Relaxed point defects in In8Ga6O21 (P63/m)

Each is one defect in a periodic cell, named by the atoms that it adds and removes. Nearby atoms may have rearranged, and its site needn't be the most stable one. Unless it was free, the lattice is the bulk crystal's, which may come from another functional.

One O vacancy (Ga12In16O41, charge +2), loosely relaxed in r2SCAN:
69
Lattice="-4.4236 -7.6619 0 -8.8472 0 0 0 0 -12.1405" pbc="T T T"
O -9.492 -6.895 -11.098
O -3.76 -5.877 -11.101
O -6.975 -4.775 -11.099
O -10.071 -3.654 -11.1
O -7.633 -1.467 -11.103
O -1.876 -0.32 -11.103
O -5.06 -4.424 -9.36
O -2.482 -2.168 -9.357
O -5.729 -1.066 -9.358
O -4.422 -7.66 -9.093
Ga -9.491 -6.907 -9.14
O -7.595 -6.581 -9.101
Ga -3.777 -5.863 -9.133
O -10.748 -5.454 -9.101
Ga -6.964 -4.766 -9.141
Ga -10.082 -3.649 -9.14
O -8.197 -3.287 -9.102
Ga -7.613 -1.457 -9.133
Ga -1.876 -0.339 -9.133
In -4.422 -2.551 -8.851
O -9.512 -7.005 -7.181
O -3.839 -5.797 -7.162
O -6.871 -4.735 -7.181
O -10.157 -3.584 -7.18
O -7.526 -1.438 -7.162
O -1.905 -0.425 -7.162
O -4.423 -2.554 -6.852
In -7.583 -6.589 -6.196
In -10.761 -5.461 -6.196
In -8.194 -3.274 -6.195
In -8.846 0 -6.125
In -5.068 -4.409 -5.906
In -2.494 -2.186 -5.905
In -5.706 -1.068 -5.905
O -8.845 -5.108 -5.185
O -11.391 -7.242 -5.009
O -5.724 -6.245 -5.008
O -3.125 -4.055 -4.97
O -6.371 -2.927 -4.97
O -9.422 -1.837 -5.008
O -3.772 -0.679 -4.97
In -8.845 -5.111 -3.093
Ga -11.415 -7.278 -3.048
Ga -5.681 -6.249 -3.047
O -5.087 -4.379 -3.009
Ga -3.215 -4 -3.008
Ga -6.278 -2.877 -3.008
O -2.511 -2.218 -3.01
Ga -9.442 -1.799 -3.048
O -5.67 -1.067 -3.008
Ga -3.775 -0.787 -3.008
O -8.844 -0.002 -3.033
O -7.514 -6.717 -2.903
O -10.901 -5.457 -2.907
O -8.119 -3.154 -2.904
O -11.401 -7.267 -1.079
O -5.697 -6.24 -1.079
O -9.44 -1.816 -1.08
O -8.846 -5.109 -0.99
O -3.252 -3.906 -0.913
O -6.175 -2.891 -0.91
O -3.838 -0.866 -0.909
In -7.606 -6.598 -0.026
In -10.756 -5.436 -0.027
In -5.1 -4.522 -0.011
In -8.174 -3.29 -0.028
In -2.379 -2.158 -0.012
In -5.788 -0.982 -0.011
In -8.846 0 -0.033

One O vacancy (Ga12In16O41, charge +1, atomic moments summing to 0.6 μB), relaxed in r2SCAN:
69
Lattice="-4.4236 -7.6619 0 -8.8472 0 0 0 0 -12.1405" pbc="T T T"
In -7.587 -6.59 -12.132
In -10.759 -5.456 -12.132
In -8.191 -3.277 -12.134
O -9.479 -6.925 -11.092
O -3.772 -5.86 -11.096
O -6.955 -4.748 -11.094
O -10.101 -3.649 -11.093
O -7.611 -1.466 -11.098
O -1.886 -0.34 -11.098
O -5.084 -4.501 -9.234
O -2.404 -2.152 -9.232
O -5.78 -1.008 -9.233
O -13.268 -7.661 -9.116
Ga -9.493 -6.902 -9.122
O -7.598 -6.58 -9.115
Ga -3.771 -5.873 -9.117
O -10.743 -5.45 -9.114
Ga -6.966 -4.773 -9.123
Ga -10.073 -3.648 -9.123
O -8.193 -3.292 -9.116
In -4.421 -2.553 -9.096
Ga -7.622 -1.458 -9.117
Ga -1.87 -0.331 -9.116
O -9.495 -6.966 -7.158
O -6.914 -4.741 -7.158
O -10.131 -3.619 -7.157
O -3.803 -5.828 -7.145
O -7.569 -1.454 -7.144
O -1.897 -0.379 -7.143
O -4.422 -2.554 -7.021
In -7.578 -6.58 -6.135
In -10.755 -5.469 -6.134
In -8.205 -3.274 -6.134
In -8.846 0 -6.085
In -5.057 -4.384 -6
In -2.52 -2.189 -6
In -5.691 -1.089 -5.999
O -8.846 -5.109 -5.134
O -11.377 -7.289 -5.007
O -5.689 -6.21 -5.006
O -3.147 -4.028 -4.988
O -6.336 -2.921 -4.988
O -9.47 -1.825 -5.006
O -3.783 -0.712 -4.987
Ga -11.403 -7.309 -3.038
O -7.491 -6.701 -2.961
Ga -5.662 -6.221 -3.038
O -10.903 -5.485 -2.963
In -8.847 -5.11 -3.049
O -5.086 -4.372 -3.012
Ga -3.212 -4.007 -3.014
O -8.144 -3.14 -2.961
Ga -6.288 -2.877 -3.014
O -2.519 -2.219 -3.013
Ga -9.476 -1.796 -3.039
O -5.666 -1.071 -3.013
Ga -3.771 -0.778 -3.014
O -8.846 -0.002 -3.006
O -11.38 -7.29 -1.06
O -5.688 -6.21 -1.06
O -9.471 -1.823 -1.062
O -8.847 -5.109 -0.959
O -3.215 -3.948 -0.981
O -6.232 -2.902 -0.981
O -3.82 -0.811 -0.982
In -5.077 -4.46 -0.006
In -2.445 -2.169 -0.006
In -5.746 -1.033 -0.005
In -8.846 0 -0.028

One Ga vacancy (Ga11In16O42, charge -3), relaxed in r2SCAN:
69
Lattice="-4.4236 -7.6619 0 -8.8472 0 0 0 0 -12.1405" pbc="T T T"
In -2.504 -2.194 -12.077
In -10.746 -5.456 -12.01
In -8.234 -3.275 -12.003
O -10.123 -3.637 -11.228
O -4.474 -2.578 -11.218
O -9.444 -6.978 -11.112
O -3.831 -5.857 -11.136
O -6.916 -4.775 -11.118
O -7.586 -1.405 -11.121
O -1.87 -0.296 -11.132
Ga -9.509 -6.918 -9.11
O -7.607 -6.546 -9.108
Ga -3.767 -5.93 -9.111
O -10.828 -5.675 -9.102
Ga -6.949 -4.754 -9.11
O -5.065 -4.575 -9.109
O -7.931 -3.235 -9.085
In -4.393 -2.6 -9.103
O -2.494 -2.02 -9.146
Ga -7.596 -1.458 -9.11
O -5.763 -1.015 -9.108
Ga -1.907 -0.337 -9.108
O -0.028 -0.032 -9.107
O -9.443 -6.98 -7.105
O -3.837 -5.857 -7.081
O -6.91 -4.785 -7.098
O -7.583 -1.395 -7.095
O -1.88 -0.315 -7.087
O -10.142 -3.624 -6.99
O -4.464 -2.575 -6.991
In -10.747 -5.453 -6.219
In -8.237 -3.276 -6.247
In -7.574 -6.588 -6.075
In -2.506 -2.197 -6.09
In -4.419 -7.653 -6.032
In -5.073 -4.388 -6
In -5.699 -1.089 -6.026
O -8.823 -5.134 -5.111
O -11.347 -7.278 -5
O -5.682 -6.198 -4.969
O -3.201 -4.031 -4.974
O -6.378 -2.913 -5.003
O -9.479 -1.77 -4.986
O -3.785 -0.756 -4.989
O -13.246 -7.64 -3.035
Ga -11.379 -7.298 -3.039
O -7.481 -6.702 -3.035
Ga -5.658 -6.205 -3.037
O -10.887 -5.493 -3.032
In -8.849 -5.111 -3.045
O -5.119 -4.351 -3.038
Ga -3.217 -4.019 -3.033
O -8.203 -3.138 -3.032
Ga -6.347 -2.875 -3.042
O -2.514 -2.229 -3.044
Ga -9.493 -1.775 -3.035
O -5.67 -1.082 -3.037
Ga -3.757 -0.792 -3.031
O -11.347 -7.283 -1.076
O -5.68 -6.193 -1.106
O -3.198 -4.021 -1.093
O -6.373 -2.912 -1.078
O -9.49 -1.769 -1.085
O -3.78 -0.762 -1.076
O -8.821 -5.14 -0.976
In -5.072 -4.387 -0.072
In -13.263 -7.651 -0.046
In -7.573 -6.585 -0.002
In -5.699 -1.09 -0.047

One Ga vacancy (Ga11In16O42, charge -2, atomic moments summing to 0.8 μB), relaxed in r2SCAN:
69
Lattice="-4.4236 -7.6619 0 -8.8472 0 0 0 0 -12.1405" pbc="T T T"
In -7.583 -6.583 -12.122
In -10.752 -5.452 -12.013
In -8.246 -3.274 -12.003
O -10.172 -3.59 -11.219
O -4.41 -2.56 -11.192
O -9.453 -6.968 -11.104
O -3.831 -5.857 -11.127
O -6.93 -4.773 -11.102
O -7.586 -1.419 -11.106
O -1.908 -0.372 -11.093
Ga -9.505 -6.921 -9.109
O -7.591 -6.573 -9.109
Ga -3.757 -5.922 -9.107
O -10.818 -5.668 -9.076
Ga -6.947 -4.758 -9.108
O -5.06 -4.566 -9.12
In -4.353 -2.615 -9.095
O -2.305 -2.145 -9.106
Ga -7.569 -1.466 -9.109
O -5.723 -1.036 -9.119
Ga -1.859 -0.318 -9.096
O -8.85 -0.028 -9.112
O -7.94 -3.24 -9.041
O -9.444 -6.981 -7.112
O -3.855 -5.852 -7.087
O -6.907 -4.796 -7.11
O -7.577 -1.379 -7.108
O -1.907 -0.369 -7.109
O -10.205 -3.561 -7.028
O -4.417 -2.557 -7.004
In -10.758 -5.449 -6.257
In -8.244 -3.267 -6.312
In -7.584 -6.581 -6.09
In -4.423 -7.651 -6.034
In -5.081 -4.385 -6.002
In -2.521 -2.193 -5.951
In -5.705 -1.086 -6.027
O -8.856 -5.088 -5.154
O -11.353 -7.27 -5.008
O -5.703 -6.214 -4.981
O -3.204 -4.046 -4.971
O -6.373 -2.914 -5.023
O -9.461 -1.778 -4.988
O -3.798 -0.73 -4.977
In -8.862 -5.089 -3.061
O -4.41 -7.63 -3.039
Ga -11.386 -7.3 -3.038
O -7.504 -6.674 -3.034
Ga -5.675 -6.208 -3.031
O -10.886 -5.497 -3.026
O -5.129 -4.365 -3.045
Ga -3.228 -4.037 -3.038
O -8.191 -3.133 -3.023
Ga -6.34 -2.877 -3.043
O -2.522 -2.222 -3.047
Ga -9.48 -1.768 -3.044
O -5.682 -1.084 -3.041
Ga -3.779 -0.769 -3.03
O -11.356 -7.29 -1.065
O -5.698 -6.21 -1.079
O -3.216 -4.036 -1.106
O -6.353 -2.915 -1.058
O -9.475 -1.764 -1.096
O -3.795 -0.74 -1.086
O -8.841 -5.115 -0.962
In -2.515 -2.201 -0.096
In -4.42 -7.656 -0.025
In -5.078 -4.387 -0.047
In -5.701 -1.092 -0.028

One In vacancy (Ga12In15O42, charge -3), loosely relaxed in r2SCAN:
69
Lattice="-4.4236 -7.6619 0 -8.8472 0 0 0 0 -12.1405" pbc="T T T"
In -7.533 -6.596 -12.058
In -10.795 -5.5 -12.058
In -8.214 -3.223 -12.058
O -4.424 -2.551 -11.251
O -9.485 -6.955 -11.023
O -3.748 -5.563 -10.99
O -6.929 -4.735 -11.024
O -10.129 -3.631 -11.024
O -7.371 -1.631 -10.99
O -2.153 -0.461 -10.989
In -4.423 -2.549 -9.207
O -4.424 -7.658 -9.106
Ga -9.48 -6.891 -9.078
O -7.601 -6.551 -9.058
Ga -3.784 -5.86 -9.145
O -10.724 -5.462 -9.058
Ga -6.985 -4.76 -9.078
Ga -10.077 -3.666 -9.078
O -8.219 -3.303 -9.058
Ga -7.612 -1.451 -9.146
Ga -1.877 -0.341 -9.145
O -5.126 -4.505 -8.935
O -2.379 -2.18 -8.936
O -5.769 -0.967 -8.933
O -9.462 -6.894 -7.085
O -3.746 -5.871 -7.131
O -6.992 -4.745 -7.085
O -10.089 -3.681 -7.086
O -4.423 -2.553 -7.087
O -7.638 -1.481 -7.131
O -1.89 -0.306 -7.131
In -4.424 -7.661 -6.075
In -5.054 -4.392 -6.139
In -2.515 -2.18 -6.139
In -5.701 -1.087 -6.141
In -7.57 -6.573 -6.004
In -10.756 -5.48 -6.006
In -8.216 -3.268 -6.005
O -8.847 -5.107 -5.058
O -3.181 -3.978 -5.059
O -6.278 -2.915 -5.06
O -3.81 -0.765 -5.059
O -11.381 -7.353 -5.015
O -5.633 -6.179 -5.014
O -9.525 -1.788 -5.014
O -7.503 -6.692 -3.212
O -10.891 -5.478 -3.211
O -8.146 -3.153 -3.211
O -5.053 -4.357 -3.088
Ga -3.194 -3.993 -3.066
Ga -6.286 -2.899 -3.066
O -2.548 -2.197 -3.087
O -5.67 -1.107 -3.087
Ga -3.792 -0.768 -3.066
Ga -11.394 -7.317 -3.001
Ga -5.66 -6.208 -3
Ga -9.488 -1.798 -3
O -8.847 -0.001 -3.038
In -8.848 -5.109 -2.938
O -11.116 -7.196 -1.157
O -5.902 -6.027 -1.156
O -9.524 -2.098 -1.156
O -3.142 -4.029 -1.121
O -6.343 -2.924 -1.121
O -3.787 -0.705 -1.121
O -8.848 -5.107 -0.894
In -5.057 -4.436 -0.087
In -2.477 -2.159 -0.087
In -5.739 -1.063 -0.088

One In vacancy (Ga12In15O42, charge -2, atomic moments summing to 0.9 μB), loosely relaxed in r2SCAN:
69
Lattice="-4.4236 -7.6619 0 -8.8472 0 0 0 0 -12.1405" pbc="T T T"
In -7.544 -6.593 -12.076
In -10.785 -5.491 -12.081
In -8.208 -3.239 -12.069
O -4.428 -2.556 -11.243
O -9.482 -6.941 -11.034
O -3.741 -5.584 -10.999
O -6.939 -4.742 -11.033
O -10.119 -3.639 -11.033
O -7.397 -1.625 -10.999
O -2.137 -0.443 -11.001
In -4.424 -2.551 -9.18
Ga -9.482 -6.894 -9.085
Ga -3.78 -5.87 -9.133
Ga -6.981 -4.765 -9.086
Ga -10.079 -3.665 -9.084
Ga -7.615 -1.454 -9.137
Ga -1.876 -0.343 -9.139
O -0.001 0 -9.139
O -7.6 -6.559 -9.048
O -10.729 -5.462 -9.05
O -5.117 -4.513 -8.993
O -8.214 -3.303 -9.047
O -2.382 -2.179 -8.982
O -5.773 -0.97 -8.984
O -9.47 -6.914 -7.095
O -3.766 -5.867 -7.132
O -6.964 -4.744 -7.098
O -10.101 -3.666 -7.095
O -4.429 -2.556 -7.066
O -7.624 -1.466 -7.134
O -1.884 -0.326 -7.134
In -4.424 -7.661 -6.073
In -5.054 -4.392 -6.096
In -2.516 -2.181 -6.107
In -5.702 -1.086 -6.104
In -7.569 -6.575 -6.041
In -10.755 -5.48 -6.037
In -8.217 -3.268 -6.048
O -8.842 -5.105 -5.08
O -11.387 -7.335 -5.011
O -5.648 -6.194 -5.011
O -3.17 -3.995 -5.05
O -6.307 -2.917 -5.047
O -9.505 -1.793 -5.013
O -3.8 -0.748 -5.049
O -7.499 -6.69 -3.162
O -10.888 -5.48 -3.166
O -8.155 -3.146 -3.152
O -5.056 -4.357 -3.098
Ga -3.192 -3.995 -3.06
Ga -6.291 -2.895 -3.057
O -2.541 -2.198 -3.094
O -5.671 -1.102 -3.097
Ga -3.789 -0.766 -3.059
O -4.423 -7.658 -3.007
Ga -11.394 -7.316 -3.005
Ga -5.658 -6.205 -3.009
In -8.846 -5.109 -2.967
Ga -9.491 -1.787 -3.014
O -11.133 -7.214 -1.145
O -5.879 -6.03 -1.148
O -3.151 -4.019 -1.113
O -6.332 -2.918 -1.112
O -9.527 -2.067 -1.144
O -3.789 -0.716 -1.111
O -8.844 -5.101 -0.905
In -5.063 -4.422 -0.075
In -2.488 -2.167 -0.064
In -5.729 -1.064 -0.07

One interstitial O atom (Ga12In16O43, charge -2), loosely relaxed in r2SCAN:
71
Lattice="-4.4236 -7.6619 0 -8.8472 0 0 0 0 -12.1405" pbc="T T T"
In -7.574 -6.583 -11.995
In -10.754 -5.472 -12.004
In -8.202 -3.273 -12.008
O -9.515 -7.027 -11.152
O -3.875 -5.851 -11.172
O -6.851 -4.728 -11.154
O -10.167 -3.572 -11.158
O -4.423 -2.555 -11.245
O -7.547 -1.378 -11.173
O -1.836 -0.44 -11.172
O -8.845 -5.109 -9.507
In -4.424 -2.555 -9.164
Ga -9.451 -6.784 -9.125
O -7.409 -6.847 -9.125
Ga -3.968 -5.855 -9.118
O -11.069 -5.487 -9.11
Ga -7.093 -4.793 -9.126
O -5.21 -4.488 -9.077
Ga -9.99 -3.746 -9.125
O -8.059 -2.993 -9.114
O -2.357 -2.272 -9.08
Ga -7.507 -1.296 -9.12
O -5.704 -0.907 -9.074
Ga -1.793 -0.514 -9.119
O -0.001 -0.001 -9.102
O -9.468 -6.901 -7.14
O -3.869 -5.857 -7.06
O -6.981 -4.755 -7.14
O -10.083 -3.669 -7.139
O -4.422 -2.556 -7.063
O -7.559 -1.382 -7.06
O -1.84 -0.425 -7.065
In -7.57 -6.591 -6.14
In -10.765 -5.471 -6.145
In -5.085 -4.387 -6.085
In -8.198 -3.264 -6.141
In -2.503 -2.213 -6.085
In -5.676 -1.064 -6.087
In -8.845 -0.001 -6.011
O -8.844 -5.109 -5.12
O -11.34 -7.281 -5.009
O -5.713 -6.187 -5.009
O -3.166 -4.003 -5.033
O -6.302 -2.917 -5.033
O -9.477 -1.858 -5.008
O -3.793 -0.745 -5.032
Ga -11.385 -7.3 -3.064
O -7.496 -6.686 -3.092
Ga -5.674 -6.217 -3.063
O -10.88 -5.486 -3.09
O -5.072 -4.374 -3.058
Ga -3.191 -4.015 -3.072
O -8.152 -3.16 -3.091
Ga -6.3 -2.892 -3.072
O -2.521 -2.212 -3.055
Ga -9.47 -1.814 -3.064
O -5.668 -1.084 -3.056
Ga -3.771 -0.761 -3.07
O -8.842 -0.002 -3.105
In -8.844 -5.113 -3.024
O -11.372 -7.265 -1.13
O -5.713 -6.224 -1.128
O -3.147 -4.033 -1.116
O -6.337 -2.92 -1.117
O -9.443 -1.842 -1.13
O -3.777 -0.712 -1.115
O -8.842 -5.113 -0.928
In -5.054 -4.391 -0.131
In -2.516 -2.187 -0.133
In -5.692 -1.089 -0.133
In -8.843 -0.001 -0.1

One interstitial O atom (Ga12In16O43, charge -1, atomic moments summing to 0.9 μB), loosely relaxed in r2SCAN:
71
Lattice="-4.4236 -7.6619 0 -8.8472 0 0 0 0 -12.1405" pbc="T T T"
In -7.579 -6.592 -12.088
In -10.734 -5.469 -12.121
In -8.218 -3.263 -12.101
O -10.164 -3.589 -11.151
O -4.424 -2.563 -11.221
O -7.57 -1.408 -11.153
O -1.848 -0.399 -11.158
O -9.509 -7.012 -11.15
O -3.791 -5.842 -11.125
O -6.943 -4.741 -11.127
O -9.039 -5.143 -9.471
Ga -3.966 -5.869 -9.161
O -5.223 -4.516 -9.15
Ga -9.389 -6.903 -9.115
O -7.419 -6.769 -9.1
Ga -7.129 -4.799 -9.136
Ga -9.965 -3.606 -9.111
O -8.074 -3.049 -9.089
In -4.422 -2.6 -9.133
O -2.375 -2.214 -9.132
Ga -7.513 -1.33 -9.13
O -5.705 -0.962 -9.127
Ga -1.797 -0.459 -9.128
O -8.837 -0.013 -9.122
O -11.04 -5.49 -8.806
O -6.973 -4.747 -7.162
O -9.44 -6.962 -7.149
O -3.888 -5.848 -7.119
O -10.08 -3.599 -7.144
O -7.541 -1.381 -7.096
O -1.841 -0.425 -7.093
O -4.413 -2.565 -7.045
In -7.553 -6.59 -6.158
In -10.749 -5.468 -6.232
In -8.19 -3.254 -6.156
In -5.079 -4.383 -6.051
In -2.501 -2.201 -6.032
In -5.674 -1.072 -6.041
In -8.838 -0.005 -6.038
O -8.847 -5.111 -5.16
O -11.35 -7.254 -5.032
O -5.695 -6.195 -5.024
O -3.141 -4.04 -5.046
O -6.321 -2.917 -5.031
O -9.454 -1.839 -5.007
O -3.778 -0.726 -5.024
O -13.263 -7.655 -3.081
Ga -11.386 -7.302 -3.072
O -7.471 -6.683 -3.055
Ga -5.652 -6.207 -3.058
In -8.837 -5.114 -3.077
O -5.075 -4.369 -3.095
Ga -3.193 -4.023 -3.072
O -8.154 -3.152 -3.055
Ga -6.299 -2.886 -3.061
O -2.517 -2.224 -3.087
Ga -9.472 -1.801 -3.062
O -5.667 -1.078 -3.084
Ga -3.761 -0.766 -3.066
O -10.875 -5.493 -3.042
O -11.375 -7.288 -1.119
O -5.682 -6.194 -1.097
O -3.173 -4.025 -1.108
O -6.321 -2.927 -1.1
O -9.468 -1.823 -1.122
O -3.785 -0.736 -1.114
O -8.832 -5.112 -0.978
In -13.26 -7.66 -0.08
In -5.065 -4.394 -0.053
In -2.519 -2.187 -0.093
In -5.699 -1.094 -0.089

One interstitial Ga atom (Ga13In16O42, charge +3), loosely relaxed in r2SCAN:
71
Lattice="-4.4236 -7.6619 0 -8.8472 0 0 0 0 -12.1405" pbc="T T T"
In -8.828 -0.017 -12.061
In -5.031 -4.392 -12.038
In -2.511 -2.2 -12.021
In -5.674 -1.114 -12.042
O -9.453 -6.812 -11.088
O -3.662 -5.856 -11.108
O -7.066 -4.783 -11.137
O -9.972 -3.801 -11.067
O -4.408 -2.566 -11.106
O -7.636 -1.578 -11.11
O -1.942 -0.252 -11.117
Ga -8.787 -5.16 -10.636
O -5.059 -4.542 -9.269
O -2.366 -2.128 -9.296
O -5.81 -1.025 -9.259
Ga -1.882 -0.282 -9.157
O -8.838 -0.01 -9.178
O -7.71 -6.455 -9.106
Ga -3.716 -5.894 -9.14
O -8.202 -3.433 -9.067
Ga -7.65 -1.509 -9.145
O -10.632 -5.436 -9.045
In -4.403 -2.561 -8.995
Ga -9.569 -7.017 -8.908
Ga -6.83 -4.768 -8.879
Ga -10.118 -3.566 -8.941
O -3.781 -5.833 -7.183
O -7.569 -1.492 -7.19
O -1.925 -0.358 -7.21
O -9.491 -7.031 -7.052
O -10.157 -3.588 -7.075
O -6.852 -4.745 -7.032
O -4.412 -2.57 -6.935
In -8.839 -0.014 -6.161
In -7.55 -6.604 -6.104
In -10.765 -5.494 -6.135
In -8.204 -3.263 -6.121
In -5.021 -4.411 -5.869
In -2.508 -2.18 -5.893
In -5.704 -1.116 -5.887
O -8.842 -5.119 -5.146
O -11.407 -7.276 -5.017
O -5.679 -6.28 -5.011
O -3.084 -4.09 -4.966
O -6.393 -2.945 -4.966
O -9.42 -1.815 -5.02
O -3.749 -0.671 -4.965
O -5.052 -4.38 -3.162
O -2.514 -2.225 -3.152
O -5.655 -1.103 -3.152
Ga -11.403 -7.39 -3.067
Ga -5.577 -6.218 -3.068
In -8.841 -5.128 -3.108
Ga -9.51 -1.772 -3.063
Ga -3.189 -4.012 -3.015
Ga -6.272 -2.902 -3.022
Ga -3.767 -0.799 -3.019
O -8.831 -0.026 -3.024
O -7.428 -6.688 -2.835
O -10.893 -5.557 -2.828
O -8.181 -3.134 -2.83
O -11.372 -7.496 -1.065
O -5.494 -6.136 -1.078
O -3.182 -3.921 -1.061
O -6.184 -2.944 -1.075
O -9.615 -1.751 -1.055
O -3.84 -0.839 -1.069
O -8.839 -5.132 -0.988
In -7.43 -6.682 -0.435
In -10.878 -5.551 -0.389
In -8.168 -3.148 -0.398

One interstitial Ga atom (Ga13In16O42, charge +1), loosely relaxed in r2SCAN:
71
Lattice="-4.4236 -7.6619 0 -8.8472 0 0 0 0 -12.1405" pbc="T T T"
In -8.845 -0.001 -12.057
In -5.052 -4.379 -12.03
In -2.532 -2.184 -12.042
In -5.687 -1.098 -12.032
O -9.421 -6.79 -11.112
O -3.667 -5.846 -11.111
O -7.106 -4.788 -11.111
O -10.019 -3.747 -11.131
O -4.418 -2.556 -11.105
O -7.641 -1.56 -11.112
O -1.941 -0.271 -11.108
Ga -8.867 -5.094 -10.595
O -5.07 -4.548 -9.266
O -5.813 -1.003 -9.259
O -2.374 -2.126 -9.248
O -8.835 -0.001 -9.164
Ga -3.715 -5.884 -9.135
Ga -7.648 -1.497 -9.134
Ga -1.874 -0.295 -9.13
O -7.645 -6.532 -9.02
O -10.626 -5.426 -9.05
O -8.221 -3.395 -9.046
In -4.42 -2.56 -8.999
Ga -9.526 -7.008 -8.898
Ga -6.856 -4.779 -8.898
Ga -10.132 -3.554 -8.883
O -3.786 -5.818 -7.165
O -7.566 -1.469 -7.163
O -1.897 -0.384 -7.155
O -9.506 -7.016 -7.034
O -6.861 -4.724 -7.034
O -10.166 -3.583 -7.026
O -4.421 -2.553 -6.921
In -7.549 -6.593 -6.12
In -10.773 -5.487 -6.107
In -8.204 -3.249 -6.107
In -8.841 -0.001 -6.133
In -5.029 -4.396 -5.882
In -2.52 -2.16 -5.877
In -5.71 -1.105 -5.882
O -8.84 -5.112 -5.153
O -11.413 -7.267 -5.001
O -5.69 -6.254 -5.004
O -3.101 -4.072 -4.958
O -6.393 -2.937 -4.958
O -9.427 -1.806 -4.999
O -3.766 -0.65 -4.959
Ga -11.417 -7.37 -3.056
Ga -5.607 -6.2 -3.056
In -8.847 -5.11 -3.114
O -5.075 -4.367 -3.143
O -2.531 -2.208 -3.142
Ga -9.522 -1.752 -3.057
O -5.669 -1.084 -3.142
O -4.425 -7.66 -3.026
Ga -3.211 -3.997 -3.015
Ga -6.283 -2.883 -3.012
Ga -3.782 -0.775 -3.013
O -7.445 -6.676 -2.837
O -10.91 -5.536 -2.841
O -8.187 -3.109 -2.84
O -11.388 -7.477 -1.069
O -5.527 -6.122 -1.065
O -3.217 -3.904 -1.074
O -6.2 -2.927 -1.068
O -9.627 -1.721 -1.072
O -3.859 -0.821 -1.069
O -8.851 -5.107 -1.007
In -7.465 -6.663 -0.381
In -10.891 -5.524 -0.401
In -8.188 -3.132 -0.397

One interstitial Ga atom (Ga13In16O42, charge +2, atomic moments summing to 0.7 μB), relaxed in r2SCAN:
71
Lattice="-4.4236 -7.6619 0 -8.8472 0 0 0 0 -12.1405" pbc="T T T"
In -8.845 -0.001 -12.055
In -5.049 -4.378 -12.033
In -2.532 -2.183 -12.045
In -5.688 -1.1 -12.035
O -9.426 -6.788 -11.102
O -3.67 -5.842 -11.106
O -7.104 -4.791 -11.102
O -10.015 -3.745 -11.123
O -4.419 -2.555 -11.104
O -7.641 -1.56 -11.106
O -1.944 -0.272 -11.105
Ga -8.864 -5.094 -10.613
O -5.068 -4.543 -9.26
O -5.816 -1.004 -9.256
O -2.378 -2.122 -9.244
O -8.84 0 -9.168
Ga -3.713 -5.884 -9.137
O -10.608 -5.418 -9.068
O -8.23 -3.417 -9.065
Ga -7.654 -1.5 -9.137
Ga -1.882 -0.286 -9.134
O -7.667 -6.512 -9.041
In -4.421 -2.557 -8.999
Ga -9.535 -7.009 -8.898
Ga -6.852 -4.778 -8.898
Ga -10.134 -3.549 -8.885
O -3.772 -5.82 -7.178
O -7.574 -1.481 -7.177
O -1.905 -0.37 -7.168
O -9.506 -7.015 -7.038
O -6.863 -4.725 -7.038
O -10.164 -3.586 -7.03
O -4.42 -2.554 -6.929
In -7.55 -6.592 -6.109
In -10.772 -5.488 -6.1
In -8.204 -3.25 -6.099
In -8.841 -0.001 -6.144
In -5.029 -4.396 -5.884
In -2.52 -2.16 -5.879
In -5.709 -1.107 -5.885
O -8.841 -5.112 -5.146
O -11.415 -7.273 -5.005
O -5.683 -6.254 -5.007
O -3.105 -4.072 -4.958
O -6.39 -2.934 -4.958
O -9.428 -1.801 -5.003
O -3.765 -0.654 -4.958
Ga -11.415 -7.372 -3.057
Ga -5.603 -6.201 -3.056
In -8.845 -5.111 -3.107
O -5.074 -4.367 -3.135
O -2.529 -2.209 -3.136
Ga -9.521 -1.752 -3.058
O -5.667 -1.085 -3.133
O -13.269 -7.661 -3.015
Ga -3.209 -3.998 -3.014
Ga -6.282 -2.884 -3.011
Ga -3.779 -0.776 -3.012
O -7.442 -6.675 -2.836
O -10.905 -5.538 -2.84
O -8.187 -3.112 -2.838
O -11.385 -7.476 -1.06
O -5.527 -6.122 -1.057
O -3.211 -3.906 -1.07
O -6.203 -2.932 -1.062
O -9.626 -1.722 -1.066
O -3.86 -0.819 -1.064
O -8.85 -5.108 -0.995
In -7.46 -6.667 -0.381
In -10.894 -5.526 -0.4
In -8.188 -3.126 -0.397
